Relaxed structures: Cmcm Sr3Sn2O7(100) on I4/mmm Ba2SnO4(001)

1 cell of Sr3Sn2O7(100) on 2 of Ba2SnO4(001), with [010] along [1-10]; the film is strained by +2.6% and +1.2% in the plane and −1.1% along its normal. The learned potential PET-MAD placed the film on the substrate, for up to three pairs of terminations. DFT then relaxed up to 6 Å on each side of the interface, with the rest of the substrate held and the rest of the film rigid, and the same atoms of each slab alone.

The interface (12 Ba, 52 O, 14 Sn and 12 Sr atoms), relaxed in r2SCAN+rVV10:
90
Lattice="4.1438 4.1438 0 -4.1438 4.1438 0 0 0 51.2" pbc="T T F"
O -0.004 0.003 6.691
O -0.004 4.147 6.691
Ba -2.071 2.072 6.789
Ba 2.072 2.072 6.789
O -0.002 2.074 8.733
O -2.075 4.144 8.733
Sn -0.004 4.145 8.731
O 2.069 4.144 8.733
Sn 4.14 4.145 8.731
O -0.002 6.217 8.733
Ba 2.067 2.071 10.675
Ba 2.067 6.215 10.675
O -0.001 0.005 10.8
O -0.001 4.149 10.8
O -2.072 2.072 13.296
O 2.072 2.072 13.296
Ba 0 0 13.421
Ba 0 4.144 13.421
Sn -2.072 2.072 15.367
O 0 2.072 15.367
Sn 2.072 2.072 15.367
O -2.072 4.144 15.367
O 2.072 4.144 15.367
O 0 6.216 15.367
Ba 0 0 17.313
Ba 0 4.144 17.313
O -2.072 2.072 17.438
O 2.072 2.072 17.438
O -0.008 4.13 19.942
O -4.127 4.159 19.942
Ba -2.065 2.076 20.056
Ba 2.071 2.07 20.056
O 0.002 2.073 22.018
O -2.068 4.147 22.016
Sn 0.007 4.148 22.009
O 2.076 4.148 21.974
O 0 6.217 21.972
Sn 0.001 8.286 22.009
Ba -2.067 2.076 23.908
Ba -2.07 6.215 23.908
O 0.039 4.173 24.087
O -0.022 8.253 24.087
O -1.712 2.182 26.417
O -2.167 5.857 26.417
Sr 0.029 0.097 26.58
Sr -0.093 4.125 26.579
O 1.924 4.079 28.149
O 0.073 6.373 28.158
Sn 2.133 6.149 28.405
Sn -1.998 6.164 28.405
O 0.072 1.811 28.686
O -1.804 4.08 28.692
Sr -3.992 4.024 30.392
Sr 0.128 4 30.393
O 1.828 5.887 30.396
O -1.746 6.479 30.396
O 0.09 1.99 32.101
O -1.98 4.062 32.094
Sn -1.978 6.14 32.392
Sn 2.158 6.128 32.392
O 2.163 4.062 32.635
O 0.09 6.133 32.625
Sr 0.037 4.009 34.163
Sr -4.001 4.111 34.163
O -1.758 2.225 34.397
O -2.207 5.899 34.397
O 0.317 4.297 36.532
O -0.142 7.975 36.532
Sr 2.108 6.081 36.767
Sr -1.926 6.183 36.767
O 0.093 1.991 38.297
O -1.982 4.061 38.302
Sn -4.05 4.068 38.538
Sn 0.085 4.056 38.538
O 2.162 4.062 38.831
O 0.091 6.134 38.835
O -0.197 3.759 40.534
O -3.773 4.367 40.534
Sr 2.148 6.116 40.524
Sr -1.971 6.15 40.522
O 2.159 4.053 42.232
O 0.097 6.133 42.215
Sn -4.047 4.072 42.534
Sn 0.078 4.052 42.534
O 0.078 1.99 42.788
O -1.985 4.069 42.764
Sr 2.06 6.051 44.255
Sr -1.89 6.22 44.255
O 0.326 4.325 44.51
O -0.152 7.939 44.51

The strained slab of Cmcm Sr3Sn2O7(100) alone (28 O, 8 Sn and 12 Sr atoms), relaxed in r2SCAN+rVV10:
48
Lattice="4.1438 4.1438 0 -4.1438 4.1438 0 0 0 32" pbc="T T F"
O -1.665 2.171 6.952
O -2.16 5.811 6.954
Sr 0.002 0.181 7.165
Sr -0.175 4.152 7.164
O 1.827 4.086 8.694
O 0.067 6.471 8.702
Sn -2.007 6.176 8.931
Sn 2.122 6.159 8.93
O 0.067 1.725 9.229
O -1.716 4.085 9.234
Sr -3.981 4.004 10.948
Sr 0.148 3.99 10.948
O 1.816 5.902 10.928
O -1.761 6.494 10.928
O 0.09 1.994 12.639
O -1.98 4.066 12.632
Sn -1.986 1.988 12.93
Sn -1.978 6.143 12.93
O 2.163 4.065 13.173
O 0.09 6.136 13.163
Sr 0.036 4.013 14.701
Sr -4.001 4.115 14.702
O -1.758 2.228 14.935
O -2.208 5.903 14.935
O 0.317 4.301 17.07
O -0.142 7.979 17.071
Sr 2.108 6.085 17.305
Sr -1.927 6.187 17.305
O 0.093 1.994 18.835
O -1.983 4.065 18.84
Sn -4.05 4.072 19.076
Sn 0.085 4.06 19.076
O 2.161 4.066 19.369
O 0.09 6.138 19.373
O -0.197 3.763 21.072
O -3.773 4.371 21.073
Sr 2.148 6.12 21.062
Sr -1.971 6.154 21.06
O 2.159 4.057 22.77
O 0.096 6.137 22.753
Sn -4.047 4.075 23.072
Sn 0.078 4.056 23.073
O 0.078 1.994 23.326
O -1.986 4.073 23.302
Sr 2.06 6.055 24.793
Sr -1.89 6.224 24.793
O 0.325 4.329 25.048
O -0.152 7.943 25.048
